Relaxed structures from a DFT study of W on Sn's site in SnO2 (P42/mnm)

They can include metastable forms and reference structures, such as a clean host or a free molecule. Learned potentials proposed many of the starting structures, and made any amorphous part.

A periodic cell (O80Sn39W, charge +2), relaxed in HSE06:
120
Lattice="9.5091 -4.7546 -6.3757 -4.7546 -9.5091 6.3757 -9.5091 4.7546 -6.3757" pbc="T T T"
O 0.893 -0.888 -11.311
O 1.441 -3.268 -9.585
O -1.424 -1.438 -9.598
O -3.262 1.433 -9.588
Sn 0.001 0 -9.543
O -3.845 -5.698 -7.958
O -0.915 -3.834 -7.973
O 3.842 -3.831 -7.982
Sn -2.36 -2.382 -7.966
Sn 2.383 -2.378 -7.973
O -3.8 -0.929 -7.98
O 0.924 -0.921 -7.978
O -5.637 0.902 -7.973
O -3.383 -8.128 -6.376
O -1.482 -6.223 -6.376
O 3.299 -6.209 -6.376
Sn 0.01 -4.754 -6.376
Sn 4.741 -4.75 -6.376
Sn -4.756 -4.74 -6.376
O -3.288 -3.302 -6.376
O 1.463 -3.297 -6.376
O 6.198 -3.285 -6.376
O -6.198 -1.463 -6.376
O -1.439 -1.458 -6.376
Sn -4.722 -0.029 -6.376
Sn 0 0 -6.376
O -8.035 1.443 -6.376
O -3.289 1.45 -6.376
O -5.646 -8.62 -4.935
O -0.953 -8.59 -4.802
O 3.841 -8.586 -4.779
Sn -7.18 -7.084 -4.793
Sn -2.369 -7.113 -4.773
Sn 2.378 -7.131 -4.781
Sn 7.125 -7.149 -4.773
O -3.845 -5.698 -4.794
O 0.914 -5.676 -4.779
O 5.709 -5.673 -4.802
O -5.677 -3.838 -4.779
O -0.915 -3.834 -4.779
O 3.842 -3.831 -4.77
Sn -7.131 -2.377 -4.781
Sn -2.36 -2.382 -4.785
Sn 2.383 -2.378 -4.778
O -8.586 -0.916 -4.779
O -3.8 -0.929 -4.772
O 0.924 -0.921 -4.773
O -5.637 0.902 -4.779
Sn -7.083 2.331 -4.793
O -1.491 -10.941 -3.212
Sn -0.021 -9.487 -3.196
Sn 4.752 -9.51 -3.183
O -3.329 -8.07 -3.222
O 6.226 -8.056 -3.179
O 1.446 -8.048 -3.19
O -6.195 -6.24 -3.209
O -1.471 -6.207 -3.179
O 3.309 -6.215 -3.19
Sn -4.757 -4.756 -3.193
Sn 0.003 -4.752 -3.183
Sn 4.776 -4.775 -3.196
Sn -9.53 -4.733 -3.18
O -8.063 -3.293 -3.186
O -3.283 -3.302 -3.196
O 1.441 -3.268 -3.167
O -10.98 -1.452 -3.196
O -6.2 -1.461 -3.186
O -1.425 -1.438 -3.154
Sn -9.506 0.002 -3.193
Sn -4.733 -0.021 -3.18
Sn 0.001 0 -3.209
O -3.263 1.433 -3.164
Sn 2.329 -11.839 -1.583
O 0.884 -10.41 -1.597
O -5.677 -8.587 -1.603
O -0.954 -8.579 -1.604
O 3.832 -8.592 -1.597
Sn -7.137 -7.13 -1.597
Sn -2.394 -7.126 -1.59
Sn 2.378 -7.131 -1.595
O -8.596 -5.677 -1.606
O -3.839 -5.674 -1.597
O 0.923 -5.671 -1.597
O -10.462 -3.835 -1.574
O -5.668 -3.832 -1.597
O -0.909 -3.81 -1.582
Sn -11.879 -2.359 -1.603
Sn -7.132 -2.377 -1.595
Sn -2.384 -2.395 -1.603
Sn 2.426 -2.424 -1.583
O -8.595 -0.922 -1.597
O -3.8 -0.918 -1.574
O 0.893 -0.888 -1.44
O -1.464 -10.958 0
O 3.281 -10.951 0
Sn -0.032 -9.479 0
O -3.315 -8.05 0
O 1.444 -8.045 0
O -10.951 -6.224 0
O -6.216 -6.211 0
O -1.466 -6.206 0
Sn -9.495 -4.758 0
Sn -4.763 -4.754 0
Sn 0.002 -4.768 0
O -8.053 -3.299 0
O -3.272 -3.285 0
O -1.37 -1.38 0
W 0 0.001 0
O 0.884 -10.411 1.597
O -5.677 -8.587 1.603
O -0.954 -8.579 1.604
Sn -7.137 -7.13 1.597
Sn -2.394 -7.126 1.59
O -8.596 -5.677 1.606
O -3.839 -5.674 1.597
O -0.909 -3.81 1.582
O -1.491 -10.941 3.212
O -3.329 -8.07 3.222
O -6.195 -6.24 3.209
O -5.646 -8.62 4.935

A periodic cell (O80Sn39W, charge +1, net moment 1 μB), relaxed in HSE06:
120
Lattice="9.5091 -4.7546 -6.3757 -4.7546 -9.5091 6.3757 -9.5091 4.7546 -6.3757" pbc="T T T"
O 0.892 -0.891 -11.217
O 1.442 -3.278 -9.571
O -1.45 -1.454 -9.569
O -3.278 1.441 -9.572
Sn 0 0 -9.547
O -3.842 -5.699 -7.961
O -0.928 -3.841 -7.967
O 3.837 -3.834 -7.976
Sn -2.377 -2.379 -7.965
Sn 2.379 -2.378 -7.969
O -3.828 -0.923 -7.97
O 0.922 -0.922 -7.968
O -5.669 0.923 -7.973
O -3.379 -8.132 -6.376
O -1.483 -6.236 -6.376
O 3.301 -6.21 -6.376
Sn -4.761 -4.751 -6.376
Sn -0.002 -4.758 -6.376
Sn 4.748 -4.752 -6.376
O -3.3 -3.305 -6.376
O 1.457 -3.302 -6.376
O 6.212 -3.302 -6.376
O -6.21 -1.457 -6.376
O -1.453 -1.458 -6.376
Sn -4.752 -0.002 -6.376
Sn 0 0 -6.376
O -8.052 1.46 -6.376
O -3.3 1.458 -6.376
O -5.647 -8.618 -4.841
O -0.945 -8.593 -4.792
O 3.841 -8.584 -4.783
Sn -7.14 -7.127 -4.787
Sn -2.375 -7.127 -4.768
Sn 2.377 -7.132 -4.782
Sn 7.129 -7.137 -4.768
O -3.842 -5.699 -4.791
O 0.914 -5.679 -4.782
O 5.699 -5.671 -4.791
O -5.677 -3.839 -4.779
O -0.928 -3.841 -4.785
O 3.837 -3.834 -4.776
Sn -7.132 -2.377 -4.781
Sn -2.377 -2.379 -4.787
Sn 2.379 -2.378 -4.782
O -8.587 -0.915 -4.779
O -3.828 -0.923 -4.781
O 0.922 -0.922 -4.783
O -5.669 0.923 -4.779
Sn -7.124 2.373 -4.787
O -1.476 -10.95 -3.196
Sn -0.007 -9.503 -3.188
Sn 4.754 -9.514 -3.187
O -3.305 -8.054 -3.194
O 1.451 -8.051 -3.19
O 6.213 -8.059 -3.181
O -6.197 -6.23 -3.195
O -1.459 -6.204 -3.182
O 3.303 -6.212 -3.19
Sn -4.755 -4.76 -3.189
Sn 4.761 -4.76 -3.188
Sn -9.516 -4.749 -3.188
Sn 0 -4.749 -3.187
O -8.058 -3.297 -3.186
O -3.296 -3.305 -3.195
O 1.442 -3.278 -3.181
O -6.206 -1.457 -3.186
O -1.45 -1.454 -3.182
O -10.968 -1.449 -3.195
Sn -9.509 0.006 -3.189
Sn -4.748 -0.005 -3.188
Sn 0 0 -3.204
O -3.279 1.441 -3.18
Sn 2.369 -11.881 -1.589
O 0.914 -10.432 -1.597
O -5.678 -8.587 -1.593
O -0.927 -8.585 -1.595
O 3.832 -8.593 -1.597
Sn -7.134 -7.13 -1.594
Sn -2.378 -7.129 -1.589
Sn 2.377 -7.132 -1.595
O -8.592 -5.675 -1.6
O -3.827 -5.668 -1.591
O 0.922 -5.67 -1.597
O -10.454 -3.838 -1.584
O -5.669 -3.83 -1.594
O -0.913 -3.809 -1.585
Sn -11.884 -2.372 -1.609
Sn -7.132 -2.377 -1.594
Sn -2.381 -2.382 -1.608
Sn 2.385 -2.382 -1.589
O -8.596 -0.924 -1.593
O -3.81 -0.916 -1.584
O 0.892 -0.891 -1.535
O -1.456 -10.966 0
O 3.297 -10.968 0
Sn -0.003 -9.506 0
O -3.302 -8.05 0
O 1.454 -8.052 0
O -10.967 -6.207 0
O -6.212 -6.207 0
O -1.455 -6.203 0
Sn -9.503 -4.757 0
Sn -4.753 -4.75 0
Sn 0.006 -4.758 0
O -8.056 -3.298 0
O -3.272 -3.273 0
O -1.376 -1.377 0
W 0 0 0
O 0.914 -10.432 1.597
O -5.678 -8.587 1.593
O -0.927 -8.585 1.594
Sn -7.134 -7.13 1.593
Sn -2.378 -7.129 1.589
O -8.592 -5.675 1.6
O -3.827 -5.668 1.591
O -0.913 -3.809 1.585
O -1.477 -10.949 3.196
O -3.305 -8.054 3.193
O -6.197 -6.23 3.195
O -5.647 -8.618 4.841

A periodic cell (O80Sn39W, charge +2), relaxed in DD-r2SCAN (24.3% exact exchange):
120
Lattice="9.4416 -4.7208 -6.343 -4.7208 -9.4416 6.343 -9.4416 4.7208 -6.343" pbc="T T T"
O 0.888 -0.885 -11.247
O 1.428 -3.246 -9.535
O -1.415 -1.428 -9.548
Sn 0 0 -9.493
O -3.241 1.419 -9.538
O -3.816 -5.661 -7.916
O -0.911 -3.806 -7.931
O 3.813 -3.802 -7.941
Sn -2.344 -2.366 -7.925
Sn 2.366 -2.362 -7.932
O -3.772 -0.924 -7.938
O 0.918 -0.917 -7.937
O -5.601 0.899 -7.932
O -3.358 -8.07 -6.343
O -1.468 -6.176 -6.343
O 3.277 -6.164 -6.343
Sn -4.724 -4.707 -6.343
Sn 0.009 -4.721 -6.343
Sn 4.707 -4.717 -6.343
O -3.267 -3.281 -6.343
O 1.45 -3.276 -6.343
O 6.154 -3.267 -6.343
O -6.152 -1.452 -6.343
O -1.428 -1.447 -6.343
Sn -4.69 -0.029 -6.343
Sn 0 0 -6.343
O -7.982 1.433 -6.343
O -3.269 1.437 -6.343
O -5.609 -8.557 -4.904
O -0.948 -8.528 -4.777
O 3.811 -8.525 -4.754
Sn 2.36 -7.081 -4.756
Sn -7.127 -7.038 -4.767
O -3.816 -5.661 -4.769
O 0.91 -5.638 -4.754
O 5.669 -5.635 -4.777
O -5.64 -3.81 -4.754
O -0.911 -3.806 -4.754
Sn -7.081 -2.361 -4.756
Sn -2.344 -2.366 -4.761
Sn 2.366 -2.362 -4.754
O -8.522 -0.911 -4.754
O -5.601 0.898 -4.754
Sn -7.036 2.316 -4.767
Sn -2.35 -7.061 -4.747
Sn 7.071 -7.102 -4.747
O 3.813 -3.802 -4.745
O -3.772 -0.924 -4.747
O 0.918 -0.917 -4.749
O -1.48 -10.861 -3.195
Sn -0.021 -9.421 -3.179
Sn 4.717 -9.445 -3.166
O -3.306 -8.014 -3.205
O 1.433 -7.993 -3.173
O 6.178 -8.003 -3.162
O -6.149 -6.196 -3.192
O -1.457 -6.16 -3.162
O 3.287 -6.17 -3.173
Sn -9.462 -4.701 -3.164
Sn -4.724 -4.724 -3.176
Sn 0.003 -4.719 -3.166
Sn 4.741 -4.742 -3.179
O -8.008 -3.272 -3.169
O -3.264 -3.282 -3.181
O 1.428 -3.246 -3.15
O -10.899 -1.439 -3.181
O -6.154 -1.449 -3.169
Sn -9.438 0.002 -3.176
Sn -4.7 -0.021 -3.164
Sn 0 0 -3.193
O -1.415 -1.428 -3.137
O -3.241 1.419 -3.147
Sn 2.315 -11.758 -1.575
O 0.88 -10.341 -1.589
O -5.639 -8.525 -1.594
O -0.949 -8.518 -1.595
O 3.801 -8.531 -1.588
Sn -7.087 -7.081 -1.589
Sn -2.377 -7.076 -1.582
Sn 2.36 -7.082 -1.586
O -8.534 -5.64 -1.598
O -3.81 -5.636 -1.588
O 0.919 -5.632 -1.588
O -10.39 -3.807 -1.566
O -5.631 -3.804 -1.589
O -0.905 -3.781 -1.573
Sn -7.081 -2.361 -1.587
Sn -2.371 -2.381 -1.595
Sn 2.406 -2.405 -1.575
Sn -11.792 -2.34 -1.595
O -8.532 -0.917 -1.588
O -3.772 -0.915 -1.566
O 0.888 -0.885 -1.438
O -1.452 -10.879 0
O 3.262 -10.875 0
Sn -0.031 -9.414 0
O -3.293 -7.995 0
O 1.431 -7.99 0
O -10.875 -6.176 0
O -6.171 -6.166 0
O -1.454 -6.161 0
Sn -9.428 -4.725 0
Sn -4.73 -4.721 0
Sn 0.003 -4.735 0
O -7.998 -3.279 0
O -3.253 -3.266 0
O -1.362 -1.372 0
W 0 0 0
O 0.88 -10.341 1.589
O -5.639 -8.525 1.594
O -0.949 -8.518 1.596
Sn -7.087 -7.081 1.589
Sn -2.377 -7.076 1.582
O -8.534 -5.64 1.598
O -3.81 -5.636 1.589
O -0.905 -3.781 1.574
O -1.48 -10.861 3.195
O -3.306 -8.014 3.206
O -6.149 -6.196 3.193
O -5.609 -8.557 4.905

A periodic cell (O80Sn39W, charge +1, net moment 1 μB), relaxed in DD-r2SCAN (24.3% exact exchange):
120
Lattice="9.4416 -4.7208 -6.343 -4.7208 -9.4416 6.343 -9.4416 4.7208 -6.343" pbc="T T T"
O 0.89 -0.888 -11.15
O 1.431 -3.258 -9.521
O -1.438 -1.443 -9.52
Sn 0 0 -9.497
O -3.258 1.429 -9.522
O -3.813 -5.661 -7.92
O -0.923 -3.812 -7.926
O 3.808 -3.804 -7.934
Sn -2.36 -2.363 -7.923
Sn 2.362 -2.362 -7.928
O -3.798 -0.919 -7.929
O 0.918 -0.918 -7.927
O -5.631 0.918 -7.931
O -3.353 -8.072 -6.343
O -1.469 -6.188 -6.343
O 3.28 -6.165 -6.343
Sn -4.727 -4.717 -6.343
Sn -0.002 -4.725 -6.343
Sn 4.715 -4.718 -6.343
O -3.278 -3.284 -6.343
O 1.445 -3.281 -6.343
O 6.168 -3.282 -6.343
O -6.163 -1.445 -6.343
O -1.44 -1.446 -6.343
Sn -4.718 -0.003 -6.343
Sn 0 0 -6.343
O -7.998 1.449 -6.343
O -3.278 1.445 -6.343
O -5.61 -8.553 -4.808
O -0.939 -8.53 -4.767
O 3.811 -8.522 -4.757
Sn -7.089 -7.077 -4.761
Sn 2.36 -7.081 -4.757
O -3.813 -5.661 -4.766
O 0.91 -5.64 -4.757
O 5.66 -5.633 -4.767
O -5.639 -3.81 -4.754
O -0.923 -3.812 -4.759
O 3.808 -3.804 -4.751
Sn -7.081 -2.36 -4.756
Sn -2.36 -2.363 -4.762
Sn 2.362 -2.362 -4.758
O -8.523 -0.911 -4.754
O -3.798 -0.919 -4.756
O 0.918 -0.918 -4.759
O -5.631 0.918 -4.754
Sn -7.074 2.356 -4.761
Sn -2.356 -7.075 -4.742
Sn 7.077 -7.088 -4.742
O -1.463 -10.871 -3.179
Sn -0.007 -9.436 -3.171
Sn 4.72 -9.447 -3.17
O -3.283 -7.999 -3.177
O 1.439 -7.996 -3.173
O 6.167 -8.005 -3.164
O -6.152 -6.184 -3.178
O -1.446 -6.158 -3.164
O 3.282 -6.166 -3.174
Sn -9.448 -4.715 -3.171
Sn -4.722 -4.727 -3.173
Sn 0.001 -4.715 -3.17
Sn 4.728 -4.726 -3.171
O -8.003 -3.276 -3.169
O -3.275 -3.284 -3.178
O 1.431 -3.258 -3.164
O -10.888 -1.437 -3.179
O -6.16 -1.445 -3.169
O -1.438 -1.443 -3.166
Sn -9.44 0.006 -3.173
Sn -4.714 -0.005 -3.171
Sn 0 0 -3.189
O -3.258 1.429 -3.164
Sn 2.353 -11.798 -1.581
O 0.91 -10.36 -1.588
O -5.639 -8.524 -1.584
O -0.922 -8.523 -1.586
O 3.802 -8.531 -1.589
Sn -7.083 -7.08 -1.585
Sn -2.361 -7.079 -1.58
Sn 2.36 -7.081 -1.587
O -8.529 -5.637 -1.591
O -3.798 -5.63 -1.583
O 0.918 -5.632 -1.588
O -10.381 -3.809 -1.576
O -5.63 -3.801 -1.585
O -0.908 -3.781 -1.577
Sn -11.798 -2.354 -1.6
Sn -7.081 -2.36 -1.586
Sn -2.365 -2.367 -1.6
Sn 2.368 -2.365 -1.581
O -8.532 -0.92 -1.585
O -3.781 -0.912 -1.576
O 0.89 -0.888 -1.535
O -1.443 -10.887 0
O 3.277 -10.891 0
Sn -0.003 -9.439 0
O -3.281 -7.996 0
O 1.442 -7.997 0
O -10.889 -6.16 0
O -6.166 -6.161 0
O -1.443 -6.158 0
Sn -9.436 -4.724 0
Sn -4.719 -4.716 0
Sn 0.006 -4.724 0
O -8 -3.277 0
O -3.252 -3.254 0
O -1.368 -1.37 0
W 0 0 0
O 0.91 -10.36 1.589
O -5.639 -8.524 1.584
O -0.922 -8.523 1.587
Sn -7.083 -7.08 1.585
Sn -2.361 -7.079 1.581
O -8.529 -5.637 1.592
O -3.798 -5.63 1.584
O -0.908 -3.781 1.577
O -1.463 -10.871 3.179
O -3.283 -7.999 3.177
O -6.152 -6.184 3.179
O -5.61 -8.553 4.808

A periodic cell (O80Sn39W, charge +2), relaxed in r2SCAN:
120
Lattice="9.5192 -4.7596 -6.4013 -4.7596 -9.5192 6.4013 -9.5192 4.7596 -6.4013" pbc="T T T"
O 0.895 -0.892 -11.353
O 1.439 -3.272 -9.623
O -1.427 -1.441 -9.637
Sn 0 0 -9.581
O -3.266 1.43 -9.625
O -3.849 -5.706 -7.989
O -0.918 -3.838 -8.005
O 3.844 -3.834 -8.014
Sn -2.363 -2.385 -7.998
Sn 2.385 -2.381 -8.005
O -3.804 -0.931 -8.011
O 0.925 -0.924 -8.009
O -5.645 0.905 -8.005
O -3.384 -8.135 -6.401
O -1.48 -6.226 -6.401
O 3.303 -6.215 -6.401
Sn 0.01 -4.759 -6.401
Sn 4.745 -4.755 -6.401
Sn -4.762 -4.745 -6.401
O -3.293 -3.307 -6.401
O 1.463 -3.302 -6.401
O 6.203 -3.291 -6.401
O -6.204 -1.464 -6.401
O -1.441 -1.46 -6.401
Sn -4.729 -0.028 -6.401
Sn 0 0 -6.401
O -8.046 1.443 -6.401
O -3.295 1.45 -6.401
O -5.655 -8.628 -4.952
O -0.955 -8.6 -4.821
O 3.843 -8.596 -4.798
Sn 7.13 -7.159 -4.793
Sn -7.185 -7.096 -4.811
Sn -2.37 -7.12 -4.793
Sn 2.38 -7.14 -4.8
O -3.849 -5.706 -4.813
O 0.916 -5.684 -4.797
O 5.715 -5.68 -4.821
O -5.685 -3.841 -4.798
O -0.918 -3.838 -4.798
O 3.844 -3.834 -4.788
Sn -7.139 -2.38 -4.8
Sn -2.363 -2.385 -4.804
Sn 2.385 -2.381 -4.797
O -8.594 -0.919 -4.797
O -3.804 -0.931 -4.791
O 0.925 -0.924 -4.793
O -5.646 0.905 -4.797
Sn -7.094 2.335 -4.811
O -1.493 -10.95 -3.224
Sn -0.021 -9.499 -3.208
Sn 4.757 -9.522 -3.195
O -3.333 -8.079 -3.236
O 1.446 -8.058 -3.203
O 6.231 -8.067 -3.192
O -6.199 -6.248 -3.221
O -1.471 -6.212 -3.192
O 3.313 -6.221 -3.203
Sn -4.762 -4.762 -3.206
Sn 0.003 -4.758 -3.195
Sn 4.78 -4.78 -3.208
Sn -9.54 -4.739 -3.193
O -8.073 -3.298 -3.198
O -3.288 -3.307 -3.209
O 1.439 -3.272 -3.179
O -10.99 -1.453 -3.209
O -6.206 -1.462 -3.198
O -1.427 -1.441 -3.165
Sn -9.517 0.002 -3.206
Sn -4.739 -0.021 -3.193
Sn 0 0 -3.221
O -3.266 1.431 -3.177
Sn 2.334 -11.855 -1.59
O 0.886 -10.425 -1.604
O -5.685 -8.596 -1.608
O -0.956 -8.589 -1.61
O 3.834 -8.601 -1.603
Sn -7.145 -7.139 -1.604
Sn -2.396 -7.135 -1.596
Sn 2.38 -7.14 -1.601
O -8.604 -5.686 -1.612
O -3.842 -5.682 -1.603
O 0.925 -5.678 -1.603
O -10.475 -3.84 -1.58
O -5.676 -3.836 -1.603
O -0.911 -3.813 -1.588
Sn -11.89 -2.361 -1.608
Sn -7.139 -2.38 -1.601
Sn -2.389 -2.399 -1.608
Sn 2.425 -2.424 -1.589
O -8.603 -0.924 -1.603
O -3.804 -0.92 -1.579
O 0.896 -0.892 -1.449
O -1.465 -10.969 0
O 3.286 -10.963 0
Sn -0.03 -9.492 0
O -3.319 -8.06 0
O 1.444 -8.056 0
O -10.963 -6.229 0
O -6.222 -6.218 0
O -1.467 -6.213 0
Sn -9.505 -4.765 0
Sn -4.769 -4.761 0
Sn 0.003 -4.774 0
O -8.063 -3.304 0
O -3.28 -3.293 0
O -1.376 -1.385 0
W 0 0 0
O 0.886 -10.425 1.604
O -5.685 -8.596 1.609
O -0.956 -8.589 1.61
Sn -7.145 -7.139 1.604
Sn -2.396 -7.135 1.597
O -8.604 -5.686 1.613
O -3.842 -5.682 1.604
O -0.911 -3.813 1.588
O -1.494 -10.95 3.225
O -3.333 -8.079 3.236
O -6.199 -6.248 3.222
O -5.655 -8.628 4.952

A periodic cell (O80Sn39W, charge +1, net moment 1 μB), relaxed in r2SCAN:
120
Lattice="9.5192 -4.7596 -6.4013 -4.7596 -9.5192 6.4013 -9.5192 4.7596 -6.4013" pbc="T T T"
O 0.894 -0.892 -11.262
O 1.442 -3.282 -9.609
O -1.451 -1.456 -9.608
Sn 0 0 -9.584
O -3.282 1.44 -9.61
O -3.846 -5.707 -7.992
O -0.93 -3.844 -7.999
O 3.84 -3.837 -8.008
Sn -2.38 -2.382 -7.996
Sn 2.382 -2.381 -8.001
O -3.831 -0.926 -8.002
O 0.925 -0.924 -7.999
O -5.675 0.925 -8.005
O -3.38 -8.138 -6.401
O -1.481 -6.239 -6.401
O 3.306 -6.216 -6.401
Sn -4.766 -4.755 -6.401
Sn -0.001 -4.763 -6.401
Sn 4.753 -4.756 -6.401
O -3.304 -3.31 -6.401
O 1.458 -3.307 -6.401
O 6.217 -3.307 -6.401
O -6.215 -1.457 -6.401
O -1.453 -1.459 -6.401
Sn -4.757 -0.002 -6.401
Sn 0 0 -6.401
O -8.061 1.46 -6.401
O -3.305 1.458 -6.401
O -5.653 -8.627 -4.861
O -0.946 -8.602 -4.811
O 3.843 -8.593 -4.801
Sn -7.147 -7.135 -4.806
Sn -2.376 -7.133 -4.787
Sn 2.38 -7.139 -4.801
Sn 7.135 -7.146 -4.787
O -3.846 -5.707 -4.81
O 0.917 -5.685 -4.801
O 5.706 -5.677 -4.811
O -5.685 -3.842 -4.798
O -0.93 -3.844 -4.803
O 3.84 -3.837 -4.794
Sn -7.139 -2.38 -4.8
Sn -2.38 -2.382 -4.806
Sn 2.382 -2.381 -4.801
O -8.594 -0.918 -4.797
O -3.831 -0.926 -4.8
O 0.925 -0.924 -4.803
O -5.676 0.925 -4.797
Sn -7.132 2.376 -4.806
O -1.478 -10.959 -3.209
Sn -0.007 -9.514 -3.2
Sn 4.759 -9.525 -3.199
O -3.309 -8.064 -3.207
O 1.452 -8.061 -3.203
O 6.219 -8.07 -3.194
O -6.201 -6.237 -3.208
O -1.459 -6.209 -3.194
O 3.308 -6.218 -3.203
Sn -9.526 -4.754 -3.201
Sn -4.76 -4.766 -3.202
Sn 0.001 -4.754 -3.199
Sn 4.767 -4.765 -3.2
O -8.068 -3.302 -3.198
O -3.3 -3.31 -3.207
O 1.442 -3.282 -3.193
O -6.211 -1.458 -3.198
O -1.451 -1.456 -3.194
O -10.978 -1.45 -3.207
Sn -9.518 0.006 -3.202
Sn -4.752 -0.006 -3.201
Sn 0 0 -3.218
O -3.282 1.44 -3.192
Sn 2.373 -11.895 -1.595
O 0.916 -10.444 -1.604
O -5.685 -8.595 -1.598
O -0.929 -8.594 -1.601
O 3.835 -8.602 -1.604
Sn -7.141 -7.139 -1.6
Sn -2.38 -7.137 -1.595
Sn 2.38 -7.139 -1.601
O -8.6 -5.683 -1.607
O -3.83 -5.676 -1.598
O 0.925 -5.677 -1.603
O -10.466 -3.842 -1.59
O -5.676 -3.834 -1.6
O -0.914 -3.813 -1.591
Sn -11.895 -2.373 -1.614
Sn -7.139 -2.38 -1.6
Sn -2.384 -2.386 -1.614
Sn 2.387 -2.384 -1.595
O -8.603 -0.926 -1.6
O -3.813 -0.918 -1.59
O 0.894 -0.892 -1.54
O -1.455 -10.977 0
O 3.302 -10.979 0
Sn -0.002 -9.517 0
O -3.307 -8.06 0
O 1.455 -8.062 0
O -10.977 -6.212 0
O -6.218 -6.212 0
O -1.456 -6.209 0
Sn -9.512 -4.763 0
Sn -4.758 -4.756 0
Sn 0.007 -4.764 0
O -8.065 -3.303 0
O -3.279 -3.28 0
O -1.38 -1.381 0
W 0 0 0
O 0.916 -10.445 1.604
O -5.685 -8.595 1.598
O -0.929 -8.593 1.601
Sn -7.141 -7.138 1.6
Sn -2.38 -7.137 1.596
O -8.6 -5.683 1.607
O -3.83 -5.676 1.598
O -0.914 -3.813 1.591
O -1.478 -10.959 3.209
O -3.309 -8.064 3.207
O -6.201 -6.237 3.208
O -5.653 -8.627 4.861
